Relaxed structures from a DFT study of these cases:
- a single Ru adatom on α-cristobalite SiO2(101) with 4.9 F per nm²
- a 2-atom Ru cluster on α-cristobalite SiO2(101) with 4.9 F per nm²
- a 3-atom Ru cluster on α-cristobalite SiO2(101) with 4.9 F per nm²
- a 4-atom Ru cluster on α-cristobalite SiO2(101) with 4.9 F per nm²
- a 5-atom Ru cluster on α-cristobalite SiO2(101) with 4.9 F per nm²
- a 6-atom Ru cluster on α-cristobalite SiO2(101) with 4.9 F per nm²

They can include metastable forms and reference structures, such as a clean host or a free molecule. Learned potentials proposed many of the starting structures, and made any amorphous part.

A slab (F8H8O56Ru2Si32, net moment 4 μB), relaxed in PBEsol with the first 40 atoms held:
106
Lattice="12.8567 0 0 -2.0524 12.6918 0 0 0 26.7" pbc="T T F"
H 7.08 2.814 2
H 3.353 5.987 2
H -0.375 9.16 2
H 8.755 12.333 2
H 1.73 0.184 2.474
H 10.859 3.357 2.474
H 7.132 6.53 2.474
H 3.405 9.703 2.474
O 5.86 1.102 3.332
O 2.133 4.275 3.332
O 11.262 7.448 3.332
O 7.535 10.621 3.332
Si 6.589 2.542 3.355
Si 2.862 5.715 3.355
Si -0.866 8.888 3.355
Si 8.264 12.061 3.355
Si 2.254 0.294 3.843
O 9.267 0.518 3.774
Si 11.383 3.467 3.843
O 5.539 3.691 3.774
Si 7.656 6.64 3.843
O 1.812 6.864 3.774
Si 3.929 9.813 3.843
O 10.941 10.037 3.774
O 0 2.816 3.898
O 9.129 5.989 3.898
O 5.402 9.162 3.898
O 1.675 12.335 3.898
Si 5.232 0.017 4.345
O 2.383 1.84 4.29
Si 1.505 3.19 4.345
O 11.512 5.013 4.29
Si 10.634 6.363 4.345
O 7.785 8.186 4.29
Si 6.907 9.536 4.345
O 4.058 11.359 4.29
O 7.806 2.578 4.414
O 4.078 5.75 4.414
O 0.351 8.923 4.414
O 9.48 12.096 4.414
Si 9.106 1.718 4.859
O 10.414 2.675 4.883
Si 5.379 4.891 4.858
O 6.686 5.849 4.882
Si 1.652 8.064 4.86
O 2.961 9.021 4.881
Si 10.78 11.236 4.859
O -0.768 12.192 4.884
O 5.269 0.65 5.841
O 1.538 3.814 5.844
O 10.668 6.984 5.847
O 6.935 10.169 5.84
O 8.904 1.129 6.355
O 5.178 4.302 6.354
O 1.45 7.484 6.358
O 10.567 10.656 6.364
Si 4.729 0.359 7.342
Si 0.991 3.543 7.345
Si 6.417 9.902 7.35
O 1.967 11.595 7.331
O 0.249 2.1 7.351
O 9.381 5.281 7.375
Si 10.143 6.709 7.354
O 5.715 8.445 7.393
O 3.662 1.503 7.763
O -0.065 4.696 7.755
O 9.095 7.879 7.764
Si -1.636 10.813 7.843
O 5.355 11.043 7.776
O 10.992 0.601 7.915
Si 9.523 1.28 7.851
O 7.27 3.767 7.908
Si 5.797 4.44 7.85
O 3.568 6.969 7.882
Si 2.083 7.616 7.852
O -0.165 10.147 7.878
O 9.685 2.832 8.285
O 5.959 5.99 8.298
O 2.225 9.164 8.311
O -1.507 12.356 8.302
O 5.947 0.429 8.408
Si 12.493 1 8.361
O 2.213 3.586 8.408
Si 8.77 4.159 8.365
O 11.366 6.77 8.413
Si 5.064 7.331 8.367
O 7.669 9.996 8.379
Si 1.34 10.511 8.359
Si 3.509 2.716 8.829
Si -0.198 5.894 8.848
Si 8.924 9.087 8.822
Si 5.19 12.257 8.84
O 8.551 0.507 8.884
O 4.821 3.657 8.871
O 1.143 6.789 8.87
O 10.272 10.005 8.907
F 12.512 1.564 9.835
F 8.78 4.709 9.844
F 5.065 7.877 9.848
F 1.374 11.144 9.804
F 3.292 2.14 10.278
F -0.418 5.258 10.272
F 8.663 8.53 10.274
F 4.97 11.678 10.287
Ru -1.182 9.114 10.89
Ru 0.061 8.182 12.255

A slab (F8H8O56Ru2Si32, net moment 4 μB), relaxed in rev-vdW-DF2 with the first 40 atoms held:
106
Lattice="12.8567 0 0 -2.0524 12.6918 0 0 0 26.7" pbc="T T F"
H 7.08 2.814 2
H 3.353 5.987 2
H -0.375 9.16 2
H 8.755 12.333 2
H 1.73 0.184 2.474
H 10.859 3.357 2.474
H 7.132 6.53 2.474
H 3.405 9.703 2.474
O 5.86 1.102 3.332
O 2.133 4.275 3.332
O 11.262 7.448 3.332
O 7.535 10.621 3.332
Si 6.589 2.542 3.355
Si 2.862 5.715 3.355
Si -0.866 8.888 3.355
Si 8.264 12.061 3.355
Si 2.254 0.294 3.843
O 9.267 0.518 3.774
Si 11.383 3.467 3.843
O 5.539 3.691 3.774
Si 7.656 6.64 3.843
O 1.812 6.864 3.774
Si 3.929 9.813 3.843
O 10.941 10.037 3.774
O 0 2.816 3.898
O 9.129 5.989 3.898
O 5.402 9.162 3.898
O 1.675 12.335 3.898
Si 5.232 0.017 4.345
O 2.383 1.84 4.29
Si 1.505 3.19 4.345
O 11.512 5.013 4.29
Si 10.634 6.363 4.345
O 7.785 8.186 4.29
Si 6.907 9.536 4.345
O 4.058 11.359 4.29
O 7.806 2.578 4.414
O 4.078 5.75 4.414
O 0.351 8.923 4.414
O 9.48 12.096 4.414
Si 9.104 1.715 4.865
O 10.415 2.674 4.893
Si 5.377 4.888 4.865
O 6.688 5.848 4.892
Si 1.65 8.061 4.866
O 2.962 9.02 4.892
Si 10.778 11.233 4.866
O -0.766 12.191 4.894
O 5.27 0.665 5.839
O 1.54 3.824 5.844
O 10.669 6.997 5.845
O 6.932 10.181 5.839
O 8.893 1.111 6.357
O 5.166 4.285 6.357
O 1.437 7.466 6.361
O 10.559 10.636 6.366
Si 4.709 0.36 7.331
O 0.242 2.083 7.323
Si 0.973 3.537 7.338
O 9.372 5.267 7.34
Si 10.12 6.709 7.345
Si 6.392 9.899 7.342
O 1.954 11.586 7.292
O 5.694 8.433 7.361
O -0.097 4.685 7.745
O 3.628 1.496 7.754
O 9.056 7.871 7.752
O 5.316 11.035 7.767
O 10.989 0.572 7.915
Si 9.517 1.257 7.855
O 7.266 3.741 7.91
Si 5.791 4.42 7.855
O 3.556 6.934 7.887
Si 2.072 7.596 7.857
O -0.17 10.114 7.887
Si -1.645 10.785 7.851
Si 12.496 0.981 8.346
O 9.69 2.816 8.28
Si 8.773 4.147 8.347
O 5.962 5.976 8.294
O 2.233 9.152 8.303
Si 1.343 10.5 8.335
O -1.5 12.337 8.298
O 5.917 0.426 8.415
O 2.185 3.583 8.419
O 11.333 6.766 8.421
Si 5.059 7.317 8.352
O 7.635 9.99 8.388
Si 3.483 2.706 8.833
Si -0.228 5.882 8.844
Si 8.896 9.077 8.823
Si 5.161 12.246 8.843
O 8.533 0.49 8.887
O 4.804 3.64 8.876
O 1.111 6.787 8.876
O 10.25 9.986 8.911
F 12.522 1.571 9.817
F 8.794 4.723 9.823
F 5.068 7.889 9.83
F 1.387 11.152 9.778
F 3.265 2.113 10.281
F -0.451 5.248 10.272
F 8.634 8.496 10.271
F 4.94 11.653 10.289
Ru -1.153 9.17 11.118
Ru 0.132 8.261 12.477

A slab (F8H8O56Ru3Si32, net moment 6 μB), relaxed in r2SCAN+rVV10 with the first 40 atoms held:
107
Lattice="12.8567 0 0 -2.0524 12.6918 0 0 0 26.7" pbc="T T F"
H 7.08 2.814 2
H 3.353 5.987 2
H -0.375 9.16 2
H 8.755 12.333 2
H 1.73 0.184 2.474
H 10.859 3.357 2.474
H 7.132 6.53 2.474
H 3.405 9.703 2.474
O 5.86 1.102 3.332
O 2.133 4.275 3.332
O 11.262 7.448 3.332
O 7.535 10.621 3.332
Si 6.589 2.542 3.355
Si 2.862 5.715 3.355
Si -0.866 8.888 3.355
Si 8.264 12.061 3.355
Si 2.254 0.294 3.843
O 9.267 0.518 3.774
Si 11.383 3.467 3.843
O 5.539 3.691 3.774
Si 7.656 6.64 3.843
O 1.812 6.864 3.774
Si 3.929 9.813 3.843
O 10.941 10.037 3.774
O 0 2.816 3.898
O 9.129 5.989 3.898
O 5.402 9.162 3.898
O 1.675 12.335 3.898
Si 5.232 0.017 4.345
O 2.383 1.84 4.29
Si 1.505 3.19 4.345
O 11.512 5.013 4.29
Si 10.634 6.363 4.345
O 7.785 8.186 4.29
Si 6.907 9.536 4.345
O 4.058 11.359 4.29
O 7.806 2.578 4.414
O 4.078 5.75 4.414
O 0.351 8.923 4.414
O 9.48 12.096 4.414
Si 9.103 1.718 4.842
Si 5.378 4.892 4.842
Si 1.649 8.065 4.847
Si 10.776 11.239 4.846
O 10.401 2.68 4.863
O 6.679 5.852 4.865
O 2.954 9.021 4.866
O -0.77 12.184 4.865
O 5.257 0.656 5.832
O 1.535 3.794 5.84
O 10.679 7.006 5.831
O 6.944 10.184 5.825
O 8.892 1.119 6.324
O 5.2 4.298 6.328
O 1.467 7.48 6.341
O 10.579 10.617 6.326
Si 4.745 0.441 7.346
Si 10.16 6.752 7.332
Si 6.415 9.936 7.321
Si 0.999 3.569 7.353
O 9.398 5.335 7.357
O 5.652 8.518 7.351
O 1.962 11.696 7.412
O 0.177 2.204 7.451
O 11.104 0.62 7.696
Si 9.664 1.292 7.741
O 0.01 4.806 7.707
O 3.723 1.6 7.782
Si 5.838 4.484 7.802
Si 2.095 7.662 7.821
O 9.121 7.92 7.751
O -0.162 10.154 7.843
Si -1.619 10.859 7.782
O 5.397 11.111 7.752
O 7.305 3.812 7.871
O 3.563 6.991 7.894
O 9.743 2.859 8.144
O 5.996 6.051 8.175
O 2.253 9.222 8.207
O -1.457 12.389 8.179
Si 8.819 4.159 8.289
Si 5.073 7.359 8.306
Si 1.328 10.534 8.321
O 6.013 0.507 8.357
O 2.264 3.684 8.364
O 11.37 6.819 8.396
O 7.652 9.979 8.359
Si 12.539 1.039 8.525
O 8.648 0.575 8.827
Si 3.542 2.826 8.824
O 4.859 3.76 8.845
Si -0.172 5.97 8.792
Si 8.954 9.139 8.775
Si 5.259 12.354 8.76
O 1.112 6.935 8.872
O 10.272 10.081 8.864
F 0.945 1.626 9.724
F 8.862 4.644 9.788
F 5.125 7.878 9.791
F 1.308 11.014 9.819
F -0.394 5.348 10.22
F 5.098 11.84 10.247
F 3.421 2.296 10.293
F 8.753 8.639 10.256
Ru 9.583 11.684 10.743
Ru 11.937 1.323 10.759
Ru 9.806 0.361 11.06

A slab (F8H8O56Ru3Si32, net moment 6 μB), relaxed in r2SCAN+rVV10 with the first 40 atoms held:
107
Lattice="12.8567 0 0 -2.0524 12.6918 0 0 0 26.7" pbc="T T F"
H 7.08 2.814 2
H 3.353 5.987 2
H -0.375 9.16 2
H 8.755 12.333 2
H 1.73 0.184 2.474
H 10.859 3.357 2.474
H 7.132 6.53 2.474
H 3.405 9.703 2.474
O 5.86 1.102 3.332
O 2.133 4.275 3.332
O 11.262 7.448 3.332
O 7.535 10.621 3.332
Si 6.589 2.542 3.355
Si 2.862 5.715 3.355
Si -0.866 8.888 3.355
Si 8.264 12.061 3.355
Si 2.254 0.294 3.843
O 9.267 0.518 3.774
Si 11.383 3.467 3.843
O 5.539 3.691 3.774
Si 7.656 6.64 3.843
O 1.812 6.864 3.774
Si 3.929 9.813 3.843
O 10.941 10.037 3.774
O 0 2.816 3.898
O 9.129 5.989 3.898
O 5.402 9.162 3.898
O 1.675 12.335 3.898
Si 5.232 0.017 4.345
O 2.383 1.84 4.29
Si 1.505 3.19 4.345
O 11.512 5.013 4.29
Si 10.634 6.363 4.345
O 7.785 8.186 4.29
Si 6.907 9.536 4.345
O 4.058 11.359 4.29
O 7.806 2.578 4.414
O 4.078 5.75 4.414
O 0.351 8.923 4.414
O 9.48 12.096 4.414
Si 9.103 1.721 4.848
Si 5.371 4.896 4.835
Si 10.777 11.239 4.844
O 10.408 2.676 4.868
O 6.687 5.834 4.866
Si 1.655 8.058 4.853
O 2.947 9.029 4.864
O -0.774 12.192 4.867
O 5.275 0.663 5.829
O 1.54 3.828 5.83
O 10.657 6.986 5.838
O 6.948 10.156 5.836
O 5.108 4.285 6.304
O 1.523 7.409 6.326
O 10.559 10.659 6.333
O 8.907 1.161 6.351
Si 4.711 0.398 7.317
O 0.221 2.163 7.336
Si 0.987 3.585 7.322
Si 10.117 6.756 7.338
Si 6.412 9.89 7.338
O 1.886 11.676 7.295
O 9.356 5.327 7.386
O 5.748 8.434 7.411
O 3.685 1.573 7.73
O -0.046 4.755 7.724
O 9.088 7.93 7.742
O 5.368 11.072 7.707
Si 9.495 1.315 7.849
O 7.22 3.766 7.77
Si 5.755 4.469 7.763
Si 2.132 7.618 7.82
Si -1.666 10.841 7.81
O 10.973 0.677 7.931
O -0.206 10.173 7.863
O 3.599 6.986 8.007
O 2.186 9.202 8.116
O 5.972 6.02 8.154
O -1.523 12.399 8.21
Si 12.491 1.036 8.321
O 9.609 2.871 8.301
Si 8.683 4.182 8.282
Si 1.311 10.524 8.26
O 5.914 0.402 8.394
O 2.2 3.616 8.387
O 11.341 6.802 8.387
O 7.641 10.016 8.393
Si 5.058 7.505 8.59
Si 3.509 2.773 8.794
O 4.813 3.718 8.839
Si -0.2 5.961 8.789
O 1.101 6.895 8.839
Si 8.929 9.144 8.797
Si 5.177 12.25 8.784
O 8.512 0.53 8.853
O 10.233 10.081 8.854
F 4.421 8.857 9.467
F 1.377 11.046 9.746
F 12.555 1.577 9.798
F 8.51 4.766 9.758
F 3.306 2.183 10.234
F -0.424 5.365 10.225
F 8.761 8.544 10.242
F 4.983 11.65 10.227
Ru 6.373 6.467 10.258
Ru 5.289 8.225 11.411
Ru 6.566 6.918 12.635

A slab (F8H8O56Ru3Si32, net moment 6 μB), relaxed in r2SCAN+rVV10 with the first 40 atoms held:
107
Lattice="12.8567 0 0 -2.0524 12.6918 0 0 0 26.7" pbc="T T F"
H 7.08 2.814 2
H 3.353 5.987 2
H -0.375 9.16 2
H 8.755 12.333 2
H 1.73 0.184 2.474
H 10.859 3.357 2.474
H 7.132 6.53 2.474
H 3.405 9.703 2.474
O 5.86 1.102 3.332
O 2.133 4.275 3.332
O 11.262 7.448 3.332
O 7.535 10.621 3.332
Si 6.589 2.542 3.355
Si 2.862 5.715 3.355
Si -0.866 8.888 3.355
Si 8.264 12.061 3.355
Si 2.254 0.294 3.843
O 9.267 0.518 3.774
Si 11.383 3.467 3.843
O 5.539 3.691 3.774
Si 7.656 6.64 3.843
O 1.812 6.864 3.774
Si 3.929 9.813 3.843
O 10.941 10.037 3.774
O 0 2.816 3.898
O 9.129 5.989 3.898
O 5.402 9.162 3.898
O 1.675 12.335 3.898
Si 5.232 0.017 4.345
O 2.383 1.84 4.29
Si 1.505 3.19 4.345
O 11.512 5.013 4.29
Si 10.634 6.363 4.345
O 7.785 8.186 4.29
Si 6.907 9.536 4.345
O 4.058 11.359 4.29
O 7.806 2.578 4.414
O 4.078 5.75 4.414
O 0.351 8.923 4.414
O 9.48 12.096 4.414
Si 9.103 1.719 4.845
Si 5.374 4.892 4.845
Si 1.647 8.063 4.845
Si 10.78 11.239 4.846
O 10.409 2.671 4.868
O 6.679 5.845 4.868
O 2.953 9.019 4.866
O -0.773 12.193 4.867
O 5.268 0.657 5.83
O 1.578 3.81 5.828
O 10.664 6.983 5.837
O 6.932 10.158 5.838
O 8.897 1.126 6.332
O 5.15 4.306 6.332
O 1.437 7.471 6.328
O 10.582 10.669 6.342
Si 4.714 0.401 7.321
Si 1.017 3.631 7.326
O 5.608 8.475 7.343
Si 6.37 9.9 7.327
O 1.906 11.667 7.327
O 0.23 2.213 7.394
O 9.388 5.342 7.418
Si 10.156 6.766 7.357
O 3.675 1.562 7.733
O 0.058 4.863 7.65
O 9.105 7.947 7.713
O 5.328 11.067 7.723
Si 9.504 1.298 7.821
O 7.269 3.824 7.819
Si 5.794 4.466 7.806
Si 2.027 7.646 7.817
Si -1.672 10.855 7.832
O 10.987 0.661 7.888
O 3.494 6.964 7.917
O -0.206 10.187 7.923
O 9.627 2.844 8.25
O 5.915 6.022 8.229
O 2.214 9.211 8.194
O -1.517 12.418 8.227
Si 12.485 1.052 8.321
Si 8.754 4.191 8.337
Si 5.007 7.343 8.315
Si 1.315 10.538 8.308
O 5.93 0.439 8.384
O 2.241 3.64 8.385
O 11.369 6.855 8.406
O 7.578 9.946 8.396
O 8.539 0.504 8.84
Si 3.524 2.767 8.797
O 4.844 3.686 8.849
Si 8.912 9.129 8.79
Si 5.175 12.268 8.789
Si -0.362 5.786 8.945
O 1.015 6.953 8.861
O 10.181 10.117 8.853
F 11.345 4.64 9.542
F 12.484 1.567 9.821
F 8.636 4.673 9.832
F 5.033 7.883 9.797
F 1.387 11.073 9.788
F 3.303 2.175 10.234
F 8.717 8.525 10.227
F 4.958 11.676 10.226
Ru 1.09 6.002 10.775
Ru -0.344 4.241 11.424
Ru 1.224 4.791 12.865

A slab (F8H8O56Ru3Si32, net moment 6 μB), relaxed in r2SCAN+rVV10 with the first 40 atoms held:
107
Lattice="12.8567 0 0 -2.0524 12.6918 0 0 0 26.7" pbc="T T F"
H 7.08 2.814 2
H 3.353 5.987 2
H -0.375 9.16 2
H 8.755 12.333 2
H 1.73 0.184 2.474
H 10.859 3.357 2.474
H 7.132 6.53 2.474
H 3.405 9.703 2.474
O 5.86 1.102 3.332
O 2.133 4.275 3.332
O 11.262 7.448 3.332
O 7.535 10.621 3.332
Si 6.589 2.542 3.355
Si 2.862 5.715 3.355
Si -0.866 8.888 3.355
Si 8.264 12.061 3.355
Si 2.254 0.294 3.843
O 9.267 0.518 3.774
Si 11.383 3.467 3.843
O 5.539 3.691 3.774
Si 7.656 6.64 3.843
O 1.812 6.864 3.774
Si 3.929 9.813 3.843
O 10.941 10.037 3.774
O 0 2.816 3.898
O 9.129 5.989 3.898
O 5.402 9.162 3.898
O 1.675 12.335 3.898
Si 5.232 0.017 4.345
O 2.383 1.84 4.29
Si 1.505 3.19 4.345
O 11.512 5.013 4.29
Si 10.634 6.363 4.345
O 7.785 8.186 4.29
Si 6.907 9.536 4.345
O 4.058 11.359 4.29
O 7.806 2.578 4.414
O 4.078 5.75 4.414
O 0.351 8.923 4.414
O 9.48 12.096 4.414
Si 5.376 4.89 4.843
Si 1.65 8.061 4.847
Si 10.773 11.241 4.839
Si 9.099 1.71 4.862
O 10.406 2.666 4.853
O 6.677 5.851 4.864
O 2.953 9.019 4.868
O -0.774 12.187 4.868
O 5.234 0.611 5.848
O 1.562 3.865 5.813
O 10.719 7.045 5.808
O 6.94 10.151 5.848
O 5.184 4.291 6.329
O 1.478 7.432 6.326
O 10.505 10.669 6.324
O 8.907 1.126 6.354
O 9.188 5.496 7.214
Si 4.653 0.377 7.338
O 0.357 2.154 7.328
Si 1.035 3.612 7.313
Si 10.096 6.815 7.268
O 5.587 8.477 7.326
Si 6.294 9.934 7.306
O 1.762 11.68 7.358
O 9.119 8.048 7.634
O 3.653 1.603 7.688
O -0.055 4.735 7.71
O 5.277 11.098 7.696
O 11.059 0.716 7.778
Si 9.616 1.472 7.782
O 9.871 3.084 7.834
Si 5.824 4.449 7.806
Si 2.018 7.639 7.836
O -0.29 10.08 7.813
Si -1.702 10.845 7.789
O 7.3 3.806 7.873
O 3.496 7.002 8.016
Si 8.821 4.248 8.16
O 5.932 6.017 8.199
O 2.101 9.199 8.198
O -1.474 12.387 8.192
Si 12.55 1.037 8.269
Si 5.034 7.341 8.32
Si 1.189 10.515 8.308
O 5.817 0.343 8.445
O 2.254 3.704 8.369
O 11.256 6.742 8.384
O 7.495 9.929 8.443
Si 8.899 9.169 8.744
Si 3.524 2.79 8.769
O 4.855 3.692 8.845
Si -0.272 5.918 8.783
O 1.009 6.885 8.842
O 10.13 10.178 8.857
O 8.78 1.121 9.075
Si 4.677 11.815 9.071
F 3.571 10.785 9.615
F 8.961 4.707 9.663
F 12.548 1.561 9.755
F 5.214 7.883 9.805
F 1.013 11.024 9.787
F 3.281 2.192 10.2
F -0.484 5.315 10.215
F 8.655 8.523 10.175
Ru 6.229 12.578 10.501
Ru 6.627 10.262 10.673
Ru 5.366 11.278 12.317

A slab (F8H8O56Ru3Si32, net moment 6 μB), relaxed in r2SCAN+rVV10 with the first 40 atoms held:
107
Lattice="12.8567 0 0 -2.0524 12.6918 0 0 0 26.7" pbc="T T F"
H 7.08 2.814 2
H 3.353 5.987 2
H -0.375 9.16 2
H 8.755 12.333 2
H 1.73 0.184 2.474
H 10.859 3.357 2.474
H 7.132 6.53 2.474
H 3.405 9.703 2.474
O 5.86 1.102 3.332
O 2.133 4.275 3.332
O 11.262 7.448 3.332
O 7.535 10.621 3.332
Si 6.589 2.542 3.355
Si 2.862 5.715 3.355
Si -0.866 8.888 3.355
Si 8.264 12.061 3.355
Si 2.254 0.294 3.843
O 9.267 0.518 3.774
Si 11.383 3.467 3.843
O 5.539 3.691 3.774
Si 7.656 6.64 3.843
O 1.812 6.864 3.774
Si 3.929 9.813 3.843
O 10.941 10.037 3.774
O 0 2.816 3.898
O 9.129 5.989 3.898
O 5.402 9.162 3.898
O 1.675 12.335 3.898
Si 5.232 0.017 4.345
O 2.383 1.84 4.29
Si 1.505 3.19 4.345
O 11.512 5.013 4.29
Si 10.634 6.363 4.345
O 7.785 8.186 4.29
Si 6.907 9.536 4.345
O 4.058 11.359 4.29
O 7.806 2.578 4.414
O 4.078 5.75 4.414
O 0.351 8.923 4.414
O 9.48 12.096 4.414
Si 9.105 1.72 4.842
Si 5.376 4.893 4.848
Si 1.649 8.063 4.845
Si 10.78 11.241 4.831
O 10.408 2.676 4.865
O 6.681 5.848 4.865
O 2.955 9.015 4.862
O -0.778 12.197 4.866
O 1.547 3.839 5.825
O 10.678 7.006 5.828
O 6.938 10.183 5.83
O 5.23 0.579 5.86
O 8.92 1.131 6.33
O 5.2 4.313 6.343
O 1.456 7.426 6.311
O 10.586 10.625 6.312
Si 1.011 3.627 7.33
Si 10.162 6.792 7.337
Si 4.698 0.412 7.382
O 0.244 2.207 7.367
O 9.39 5.379 7.396
O 5.709 8.545 7.429
Si 6.442 9.978 7.351
O 1.784 11.764 7.574
O 3.742 1.678 7.703
O -0.02 4.803 7.723
O 9.144 7.981 7.735
Si -1.565 10.848 7.741
Si 9.556 1.336 7.803
Si 5.83 4.509 7.822
O 3.587 6.978 7.819
Si 2.119 7.667 7.769
O 5.418 11.141 7.785
O 11.019 0.656 7.875
O 7.296 3.834 7.896
O -0.125 10.134 7.874
O 2.307 9.221 8.073
O -1.462 12.412 8.112
O 9.726 2.901 8.167
O 6.004 6.07 8.2
Si 12.529 1.027 8.291
Si 8.802 4.206 8.324
Si 5.065 7.372 8.318
O 5.972 0.503 8.385
O 2.23 3.685 8.386
O 11.393 6.868 8.382
O 7.716 10.064 8.354
Si 1.481 10.525 8.625
Si 3.544 2.842 8.79
Si -0.159 6.007 8.79
O 1.151 6.934 8.839
Si 8.99 9.189 8.785
Si 5.22 12.362 8.826
O 8.571 0.626 8.852
O 4.836 3.799 8.873
O 10.342 10.094 8.857
F 2.7 11.019 9.724
F 12.58 1.484 9.795
F 8.836 4.689 9.821
F 5.025 7.849 9.819
Ru -0.292 9.96 10.1
F 3.323 2.223 10.217
F -0.386 5.42 10.228
F 8.782 8.627 10.237
F 5.103 11.827 10.298
Ru 1.531 10.382 11.538
Ru -0.326 9.676 12.5

A slab (F8H8O56Ru3Si32, net moment 6 μB), relaxed in r2SCAN+rVV10 with the first 40 atoms held:
107
Lattice="12.8567 0 0 -2.0524 12.6918 0 0 0 26.7" pbc="T T F"
H 7.08 2.814 2
H 3.353 5.987 2
H -0.375 9.16 2
H 8.755 12.333 2
H 1.73 0.184 2.474
H 10.859 3.357 2.474
H 7.132 6.53 2.474
H 3.405 9.703 2.474
O 5.86 1.102 3.332
O 2.133 4.275 3.332
O 11.262 7.448 3.332
O 7.535 10.621 3.332
Si 6.589 2.542 3.355
Si 2.862 5.715 3.355
Si -0.866 8.888 3.355
Si 8.264 12.061 3.355
Si 2.254 0.294 3.843
O 9.267 0.518 3.774
Si 11.383 3.467 3.843
O 5.539 3.691 3.774
Si 7.656 6.64 3.843
O 1.812 6.864 3.774
Si 3.929 9.813 3.843
O 10.941 10.037 3.774
O 0 2.816 3.898
O 9.129 5.989 3.898
O 5.402 9.162 3.898
O 1.675 12.335 3.898
Si 5.232 0.017 4.345
O 2.383 1.84 4.29
Si 1.505 3.19 4.345
O 11.512 5.013 4.29
Si 10.634 6.363 4.345
O 7.785 8.186 4.29
Si 6.907 9.536 4.345
O 4.058 11.359 4.29
O 7.806 2.578 4.414
O 4.078 5.75 4.414
O 0.351 8.923 4.414
O 9.48 12.096 4.414
Si 9.103 1.718 4.842
Si 5.378 4.893 4.842
Si 1.65 8.065 4.847
Si 10.776 11.238 4.845
O 10.401 2.68 4.862
O 6.679 5.852 4.864
O 2.954 9.021 4.865
O -0.77 12.183 4.865
O 5.257 0.655 5.833
O 1.535 3.792 5.84
O 10.683 7.006 5.83
O 6.944 10.184 5.825
O 8.89 1.119 6.323
O 5.201 4.298 6.328
O 1.467 7.482 6.341
O 10.575 10.614 6.325
Si 4.745 0.433 7.346
O 9.399 5.328 7.345
Si 10.163 6.744 7.33
O 5.655 8.51 7.346
Si 6.415 9.929 7.32
O 0.182 2.196 7.45
Si 1.002 3.562 7.354
O 1.963 11.687 7.404
O 11.102 0.619 7.691
Si 9.661 1.289 7.741
O 0.01 4.795 7.711
O 3.722 1.589 7.788
Si 5.837 4.48 7.803
Si 2.093 7.659 7.823
O 9.125 7.913 7.751
O -0.165 10.149 7.84
Si -1.62 10.856 7.778
O 5.398 11.102 7.757
O 7.305 3.811 7.872
O 3.561 6.991 7.895
O 9.741 2.855 8.147
O 5.992 6.046 8.182
O 2.248 9.218 8.216
O -1.457 12.384 8.177
Si 8.821 4.158 8.285
Si 5.072 7.357 8.305
Si 1.325 10.532 8.318
O 6.011 0.496 8.358
O 2.267 3.678 8.364
O 11.369 6.806 8.397
O 7.652 9.969 8.359
Si 12.535 1.034 8.522
O 8.648 0.569 8.825
Si 3.543 2.817 8.826
O 4.861 3.75 8.843
Si -0.172 5.961 8.794
Si 8.954 9.13 8.775
Si 5.26 12.347 8.762
O 1.111 6.927 8.871
O 10.268 10.081 8.865
F 0.956 1.624 9.729
F 8.868 4.654 9.78
F 5.125 7.883 9.788
F 1.3 11.022 9.814
F -0.391 5.342 10.224
F 5.101 11.835 10.249
F 3.426 2.293 10.297
F 8.756 8.63 10.256
Ru 9.612 11.683 10.697
Ru 11.952 1.323 10.754
Ru 9.828 0.352 11.061
